Relaxed structures from a DFT study of AlMe3 adsorbed on bare Ru(0001)

They can include metastable forms and reference structures, such as a clean host or a free molecule. Learned potentials proposed many of the starting structures, and made any amorphous part.

A slab (AlC3H9Ru64), relaxed in r2SCAN+rVV10 with the first 32 atoms held:
77
Lattice="10.788 0 0 -5.394 9.3427 0 0 0 27" pbc="T T F"
Ru 0 1.557 5
Ru 2.697 1.557 5
Ru 5.394 1.557 5
Ru 8.091 1.557 5
Ru -1.349 3.893 5
Ru 1.349 3.893 5
Ru 4.045 3.893 5
Ru 6.743 3.893 5
Ru -2.697 6.229 5
Ru 0 6.229 5
Ru 2.697 6.229 5
Ru 5.394 6.229 5
Ru -4.045 8.564 5
Ru -1.349 8.564 5
Ru 1.349 8.564 5
Ru 4.045 8.564 5
Ru 1.349 0.779 7.126
Ru 4.045 0.779 7.126
Ru 6.743 0.779 7.126
Ru 9.44 0.779 7.126
Ru 0 3.114 7.126
Ru 2.697 3.114 7.126
Ru 5.394 3.114 7.126
Ru 8.091 3.114 7.126
Ru -1.349 5.45 7.126
Ru 1.349 5.45 7.126
Ru 4.045 5.45 7.126
Ru 6.743 5.45 7.126
Ru -2.697 7.786 7.126
Ru 0 7.786 7.126
Ru 2.697 7.786 7.126
Ru 5.394 7.786 7.126
Ru 0.011 1.558 9.245
Ru 5.395 1.558 9.242
Ru 1.357 3.883 9.246
Ru 4.055 3.881 9.242
Ru 6.754 3.889 9.248
Ru -2.689 6.226 9.249
Ru 2.705 6.223 9.234
Ru -4.03 8.557 9.245
Ru -1.347 8.562 9.247
Ru 1.357 8.559 9.234
Ru 4.055 8.56 9.235
Ru 8.101 1.549 9.253
Ru 2.703 1.551 9.278
Ru -1.337 3.885 9.251
Ru 0.013 6.226 9.255
Ru 5.399 6.226 9.252
Ru 6.772 0.784 11.278
Ru 9.419 0.783 11.283
Ru -0.027 3.13 11.289
Ru 5.442 3.14 11.282
Ru 8.098 3.102 11.293
Ru -1.336 5.452 11.291
Ru 1.335 5.466 11.283
Ru 4.07 5.468 11.28
Ru 6.742 5.453 11.293
Ru -2.694 7.74 11.29
Ru 0.011 7.758 11.282
Ru 2.702 7.785 11.293
Ru 5.389 7.755 11.284
Ru 1.264 0.721 11.364
Ru 4.135 0.732 11.379
Ru 2.706 3.212 11.386
Al 2.725 1.567 13.209
H 0.351 0.168 13.385
C 4.532 0.636 13.708
C 2.819 3.589 13.725
H 5.513 1.108 13.768
H 1.95 4.236 13.842
H 3.737 4.17 13.81
H -0.773 8.903 13.857
C 1.149 0.641 13.992
H 0.618 1.371 14.61
H -3.858 9.165 14.608
H 4.044 0.973 14.657
H 2.805 3.001 14.676

A slab (AlC3H9Ru64), relaxed in r2SCAN+rVV10 with the first 32 atoms held:
77
Lattice="10.788 0 0 -5.394 9.3427 0 0 0 27" pbc="T T F"
Ru 0 1.557 5
Ru 2.697 1.557 5
Ru 5.394 1.557 5
Ru 8.091 1.557 5
Ru -1.349 3.893 5
Ru 1.349 3.893 5
Ru 4.045 3.893 5
Ru 6.743 3.893 5
Ru -2.697 6.229 5
Ru 0 6.229 5
Ru 2.697 6.229 5
Ru 5.394 6.229 5
Ru -4.045 8.564 5
Ru -1.349 8.564 5
Ru 1.349 8.564 5
Ru 4.045 8.564 5
Ru 1.349 0.779 7.126
Ru 4.045 0.779 7.126
Ru 6.743 0.779 7.126
Ru 9.44 0.779 7.126
Ru 0 3.114 7.126
Ru 2.697 3.114 7.126
Ru 5.394 3.114 7.126
Ru 8.091 3.114 7.126
Ru -1.349 5.45 7.126
Ru 1.349 5.45 7.126
Ru 4.045 5.45 7.126
Ru 6.743 5.45 7.126
Ru -2.697 7.786 7.126
Ru 0 7.786 7.126
Ru 2.697 7.786 7.126
Ru 5.394 7.786 7.126
Ru 0.013 1.545 9.249
Ru 2.699 1.541 9.238
Ru 1.358 3.896 9.244
Ru 4.057 3.894 9.248
Ru 0.017 6.221 9.241
Ru 2.705 6.224 9.238
Ru 5.411 6.214 9.226
Ru -4.051 8.555 9.242
Ru -1.352 8.566 9.241
Ru 1.362 8.561 9.25
Ru 4.048 8.568 9.222
Ru 5.41 1.556 9.25
Ru 8.095 1.555 9.255
Ru -1.341 3.887 9.258
Ru 6.752 3.883 9.253
Ru -2.696 6.23 9.251
Ru 4.094 0.806 11.28
Ru 6.766 0.784 11.293
Ru 9.441 0.769 11.299
Ru -0.026 3.129 11.281
Ru 2.701 3.102 11.317
Ru 5.417 3.121 11.29
Ru 8.095 3.109 11.298
Ru -1.345 5.408 11.278
Ru 6.736 5.441 11.3
Ru 1.362 5.453 11.286
Ru 4.058 5.471 11.293
Ru 5.326 7.74 11.289
Ru -0.005 7.787 11.314
Ru 2.726 7.783 11.293
Ru 1.383 0.861 11.41
Ru -2.603 7.763 11.395
C 2.028 1.887 13.22
H 2.504 2.945 13.194
C -1.403 7.708 13.214
H -0.243 7.678 13.191
Al -4.234 8.435 13.266
H 2.774 1.345 13.814
H -1.616 6.801 13.79
H 1.161 2.09 13.857
H -1.552 8.572 13.872
C -4.176 8.448 15.214
H -3.97 7.444 15.593
H 5.644 8.757 15.617
H -3.417 9.12 15.621

A slab (AlC3H9Ru64), relaxed in r2SCAN+rVV10 with the first 32 atoms held:
77
Lattice="10.788 0 0 -5.394 9.3427 0 0 0 27" pbc="T T F"
Ru 0 1.557 5
Ru 2.697 1.557 5
Ru 5.394 1.557 5
Ru 8.091 1.557 5
Ru -1.349 3.893 5
Ru 1.349 3.893 5
Ru 4.045 3.893 5
Ru 6.743 3.893 5
Ru -2.697 6.229 5
Ru 0 6.229 5
Ru 2.697 6.229 5
Ru 5.394 6.229 5
Ru -4.045 8.564 5
Ru -1.349 8.564 5
Ru 1.349 8.564 5
Ru 4.045 8.564 5
Ru 1.349 0.779 7.126
Ru 4.045 0.779 7.126
Ru 6.743 0.779 7.126
Ru 9.44 0.779 7.126
Ru 0 3.114 7.126
Ru 2.697 3.114 7.126
Ru 5.394 3.114 7.126
Ru 8.091 3.114 7.126
Ru -1.349 5.45 7.126
Ru 1.349 5.45 7.126
Ru 4.045 5.45 7.126
Ru 6.743 5.45 7.126
Ru -2.697 7.786 7.126
Ru 0 7.786 7.126
Ru 2.697 7.786 7.126
Ru 5.394 7.786 7.126
Ru 0.009 1.559 9.248
Ru 2.712 1.551 9.22
Ru 8.086 1.557 9.245
Ru -1.345 3.887 9.223
Ru 1.357 3.883 9.239
Ru 4.047 3.891 9.249
Ru 0.001 6.229 9.231
Ru 2.706 6.224 9.238
Ru 5.41 6.221 9.217
Ru -4.029 8.556 9.249
Ru -1.344 8.56 9.25
Ru 4.052 8.559 9.245
Ru 5.402 1.544 9.251
Ru 6.756 3.887 9.252
Ru -2.688 6.231 9.251
Ru 1.358 8.566 9.252
Ru 9.459 0.739 11.307
Ru 1.337 0.764 11.312
Ru 4.061 0.781 11.295
Ru 6.726 0.774 11.294
Ru 2.702 3.08 11.306
Ru 5.386 3.114 11.301
Ru 8.094 3.12 11.331
Ru -0.004 3.152 11.332
Ru -1.346 5.439 11.334
Ru 1.36 5.476 11.306
Ru 4.083 5.463 11.304
Ru 6.722 5.453 11.282
Ru 2.67 7.75 11.295
Ru -2.662 7.771 11.289
Ru 0.009 7.79 11.291
Ru 5.401 7.806 11.315
C -1.367 3.884 13.016
C 5.391 9.336 13.011
Al 2.793 4.644 13.299
H 0.879 0.531 13.432
H 9.88 0.509 13.417
H 8.514 3.368 13.42
H -0.487 3.36 13.454
H -1.369 4.905 13.459
H 5.394 8.323 13.47
C 2.707 4.623 15.248
H 1.73 4.276 15.594
H 3.467 3.956 15.664
H 2.871 5.622 15.658

A slab (AlC3H9Ru64), relaxed in rev-vdW-DF2 with the first 32 atoms held:
77
Lattice="10.8452 0 0 -5.4226 9.3922 0 0 0 27.1431" pbc="T T F"
Ru 0 1.565 5.026
Ru 2.711 1.565 5.026
Ru 5.423 1.565 5.026
Ru 8.134 1.565 5.026
Ru -1.356 3.914 5.026
Ru 1.356 3.914 5.026
Ru 4.066 3.914 5.026
Ru 6.779 3.914 5.026
Ru -2.711 6.262 5.026
Ru 0 6.262 5.026
Ru 2.711 6.262 5.026
Ru 5.423 6.262 5.026
Ru -4.066 8.609 5.026
Ru -1.356 8.609 5.026
Ru 1.356 8.609 5.026
Ru 4.066 8.609 5.026
Ru 1.356 0.783 7.164
Ru 4.066 0.783 7.164
Ru 6.779 0.783 7.164
Ru 9.49 0.783 7.164
Ru 0 3.131 7.164
Ru 2.711 3.131 7.164
Ru 5.423 3.131 7.164
Ru 8.134 3.131 7.164
Ru -1.356 5.479 7.164
Ru 1.356 5.479 7.164
Ru 4.066 5.479 7.164
Ru 6.779 5.479 7.164
Ru -2.711 7.827 7.164
Ru 0 7.827 7.164
Ru 2.711 7.827 7.164
Ru 5.423 7.827 7.164
Ru 0.01 1.568 9.289
Ru 2.718 1.559 9.338
Ru 5.425 1.568 9.29
Ru 8.141 1.558 9.298
Ru -1.346 3.908 9.297
Ru 1.363 3.903 9.292
Ru 4.074 3.903 9.293
Ru 6.784 3.909 9.296
Ru -2.705 6.263 9.296
Ru 0.01 6.261 9.3
Ru 2.719 6.257 9.281
Ru 5.426 6.261 9.3
Ru -4.054 8.604 9.296
Ru -1.355 8.605 9.297
Ru 1.362 8.605 9.282
Ru 4.076 8.606 9.282
Ru 6.812 0.787 11.338
Ru 9.464 0.787 11.339
Ru -0.032 3.15 11.346
Ru 5.465 3.153 11.347
Ru 1.341 5.496 11.341
Ru 4.09 5.499 11.342
Ru 0.012 7.797 11.343
Ru 5.416 7.796 11.345
Ru 1.281 0.735 11.429
Ru 4.146 0.739 11.427
Ru 8.137 3.121 11.353
Ru 2.717 3.222 11.449
Ru -1.346 5.482 11.352
Ru 6.777 5.482 11.352
Ru -2.709 7.787 11.355
Ru 2.713 7.828 11.352
Al 2.715 1.579 13.322
H 0.213 0.221 13.405
H 5.229 0.217 13.388
C 2.719 3.658 13.751
H 1.814 4.268 13.872
H 3.616 4.283 13.857
C 1.014 0.733 13.987
C 4.425 0.727 13.968
H 0.485 1.527 14.539
H 4.951 1.521 14.522
H 2.734 3.056 14.706
H -4.042 9.345 14.675
H -1.365 9.337 14.653

A slab (AlC3H9Ru64), relaxed in vdW-DF2 with the first 32 atoms held:
77
Lattice="11.1785 0 0 -5.5893 9.6809 0 0 0 27.9774" pbc="T T F"
Ru 0 1.613 5.181
Ru 2.795 1.613 5.181
Ru 5.589 1.613 5.181
Ru 8.384 1.613 5.181
Ru -1.398 4.034 5.181
Ru 1.398 4.034 5.181
Ru 4.191 4.034 5.181
Ru 6.987 4.034 5.181
Ru -2.795 6.455 5.181
Ru 0 6.455 5.181
Ru 2.795 6.455 5.181
Ru 5.589 6.455 5.181
Ru -4.191 8.874 5.181
Ru -1.398 8.874 5.181
Ru 1.398 8.874 5.181
Ru 4.191 8.874 5.181
Ru 1.398 0.807 7.384
Ru 4.191 0.807 7.384
Ru 6.987 0.807 7.384
Ru 9.782 0.807 7.384
Ru 0 3.227 7.384
Ru 2.795 3.227 7.384
Ru 5.589 3.227 7.384
Ru 8.384 3.227 7.384
Ru -1.398 5.647 7.384
Ru 1.398 5.647 7.384
Ru 4.191 5.647 7.384
Ru 6.987 5.647 7.384
Ru -2.795 8.068 7.384
Ru 0 8.068 7.384
Ru 2.795 8.068 7.384
Ru 5.589 8.068 7.384
Ru 0.009 1.616 9.562
Ru 2.8 1.61 9.61
Ru 5.583 1.612 9.581
Ru 8.388 1.608 9.583
Ru -1.393 4.029 9.58
Ru 1.407 4.026 9.586
Ru 4.195 4.02 9.58
Ru 6.995 4.03 9.584
Ru -2.789 6.448 9.579
Ru 2.802 6.449 9.569
Ru 5.592 6.448 9.58
Ru 0.01 6.451 9.589
Ru -4.176 8.868 9.561
Ru -1.397 8.877 9.586
Ru 1.404 8.871 9.568
Ru 4.197 8.87 9.573
Ru 1.319 0.754 11.706
Ru 7.017 0.817 11.684
Ru 9.802 0.805 11.699
Ru -0.023 3.228 11.695
Ru 8.386 3.215 11.701
Ru 5.634 3.255 11.692
Ru -1.388 5.646 11.697
Ru 6.982 5.65 11.7
Ru 1.378 5.67 11.688
Ru 4.223 5.666 11.686
Ru -2.803 8.038 11.696
Ru 0.012 8.034 11.685
Ru 2.795 8.065 11.697
Ru 5.598 8.078 11.697
Ru 4.242 0.775 11.833
Ru 2.789 3.269 11.82
Al 2.717 1.551 13.816
H 3.143 4.654 13.942
H 5.79 0.658 13.993
C 4.715 0.638 14.176
C 2.847 3.655 14.261
H -1.133 9.341 14.582
H 1.885 3.753 14.767
H 4.599 1.381 14.981
H 3.617 3.378 14.995
C 1.71 0.834 15.369
H 0.674 1.186 15.364
H -3.902 9.422 15.358
H 2.17 1.155 16.311

A slab (AlC3H9Ru64), relaxed in rev-vdW-DF2 with the first 32 atoms held:
77
Lattice="10.8452 0 0 -5.4226 9.3922 0 0 0 27.1431" pbc="T T F"
Ru 0 1.565 5.026
Ru 2.711 1.565 5.026
Ru 5.423 1.565 5.026
Ru 8.134 1.565 5.026
Ru -1.356 3.914 5.026
Ru 1.356 3.914 5.026
Ru 4.066 3.914 5.026
Ru 6.779 3.914 5.026
Ru -2.711 6.262 5.026
Ru 0 6.262 5.026
Ru 2.711 6.262 5.026
Ru 5.423 6.262 5.026
Ru -4.066 8.609 5.026
Ru -1.356 8.609 5.026
Ru 1.356 8.609 5.026
Ru 4.066 8.609 5.026
Ru 1.356 0.783 7.164
Ru 4.066 0.783 7.164
Ru 6.779 0.783 7.164
Ru 9.49 0.783 7.164
Ru 0 3.131 7.164
Ru 2.711 3.131 7.164
Ru 5.423 3.131 7.164
Ru 8.134 3.131 7.164
Ru -1.356 5.479 7.164
Ru 1.356 5.479 7.164
Ru 4.066 5.479 7.164
Ru 6.779 5.479 7.164
Ru -2.711 7.827 7.164
Ru 0 7.827 7.164
Ru 2.711 7.827 7.164
Ru 5.423 7.827 7.164
Ru 0.007 1.568 9.296
Ru 2.725 1.559 9.271
Ru 5.429 1.554 9.298
Ru 8.128 1.566 9.294
Ru -1.352 3.907 9.27
Ru 1.363 3.904 9.287
Ru 4.068 3.911 9.297
Ru 6.789 3.909 9.3
Ru -2.705 6.264 9.298
Ru 0 6.262 9.279
Ru 2.719 6.258 9.286
Ru 5.438 6.255 9.267
Ru -4.051 8.602 9.297
Ru -1.353 8.606 9.297
Ru 1.365 8.611 9.3
Ru 4.071 8.606 9.294
Ru 6.757 5.483 11.344
Ru 9.506 0.744 11.369
Ru 1.344 0.769 11.372
Ru 4.081 0.786 11.357
Ru 6.763 0.777 11.355
Ru 2.717 3.1 11.367
Ru 5.416 3.131 11.362
Ru 8.136 3.137 11.39
Ru -0.004 3.168 11.393
Ru -1.355 5.469 11.392
Ru 1.364 5.503 11.365
Ru 4.102 5.49 11.364
Ru -2.676 7.811 11.351
Ru 0.008 7.833 11.352
Ru 2.683 7.794 11.357
Ru 5.429 7.846 11.374
C -1.376 3.907 13.073
C 5.42 9.384 13.069
Al 2.79 4.687 13.372
H 0.887 0.531 13.494
H 9.933 0.506 13.487
H -0.49 3.382 13.521
H 8.556 3.389 13.484
H -1.38 4.938 13.518
H 5.427 8.361 13.527
C 2.708 4.67 15.333
H 3.338 3.868 15.745
H 1.676 4.509 15.679
H 3.058 5.629 15.745

A slab (AlC3H9Ru64), relaxed in vdW-DF2 with the first 32 atoms held:
77
Lattice="11.1785 0 0 -5.5893 9.6809 0 0 0 27.9774" pbc="T T F"
Ru 0 1.613 5.181
Ru 2.795 1.613 5.181
Ru 5.589 1.613 5.181
Ru 8.384 1.613 5.181
Ru -1.398 4.034 5.181
Ru 1.398 4.034 5.181
Ru 4.191 4.034 5.181
Ru 6.987 4.034 5.181
Ru -2.795 6.455 5.181
Ru 0 6.455 5.181
Ru 2.795 6.455 5.181
Ru 5.589 6.455 5.181
Ru -4.191 8.874 5.181
Ru -1.398 8.874 5.181
Ru 1.398 8.874 5.181
Ru 4.191 8.874 5.181
Ru 1.398 0.807 7.384
Ru 4.191 0.807 7.384
Ru 6.987 0.807 7.384
Ru 9.782 0.807 7.384
Ru 0 3.227 7.384
Ru 2.795 3.227 7.384
Ru 5.589 3.227 7.384
Ru 8.384 3.227 7.384
Ru -1.398 5.647 7.384
Ru 1.398 5.647 7.384
Ru 4.191 5.647 7.384
Ru 6.987 5.647 7.384
Ru -2.795 8.068 7.384
Ru 0 8.068 7.384
Ru 2.795 8.068 7.384
Ru 5.589 8.068 7.384
Ru 0.009 1.615 9.581
Ru 2.806 1.605 9.557
Ru 5.595 1.601 9.582
Ru 8.376 1.614 9.583
Ru -1.395 4.027 9.557
Ru 1.407 4.024 9.576
Ru 4.191 4.033 9.585
Ru 6.997 4.029 9.583
Ru 2.802 6.447 9.574
Ru 5.606 6.449 9.553
Ru -2.788 6.458 9.584
Ru -0.003 6.457 9.56
Ru -4.176 8.866 9.584
Ru -1.395 8.871 9.582
Ru 1.405 8.876 9.581
Ru 4.197 8.869 9.58
Ru 1.388 0.794 11.714
Ru 4.205 0.814 11.703
Ru 6.97 0.797 11.7
Ru 9.798 0.763 11.706
Ru 2.806 3.193 11.726
Ru 5.585 3.224 11.702
Ru 8.399 3.244 11.732
Ru -0.019 3.27 11.729
Ru -1.395 5.624 11.728
Ru 6.963 5.649 11.687
Ru 1.4 5.677 11.717
Ru 4.232 5.658 11.727
Ru 2.763 8.036 11.698
Ru -2.757 8.054 11.694
Ru 0.011 8.076 11.696
Ru 5.592 8.088 11.721
C -1.417 3.979 13.6
C 5.575 9.673 13.564
Al 2.846 4.841 13.736
H 0.869 0.521 13.96
H 10.272 0.502 13.967
H -0.546 3.458 14.024
H 8.86 3.478 13.991
H -1.414 5.004 14.003
H 5.585 8.66 13.996
C 2.754 4.817 15.711
H 1.769 4.479 16.046
H 3.505 4.14 16.128
H 2.927 5.815 16.122
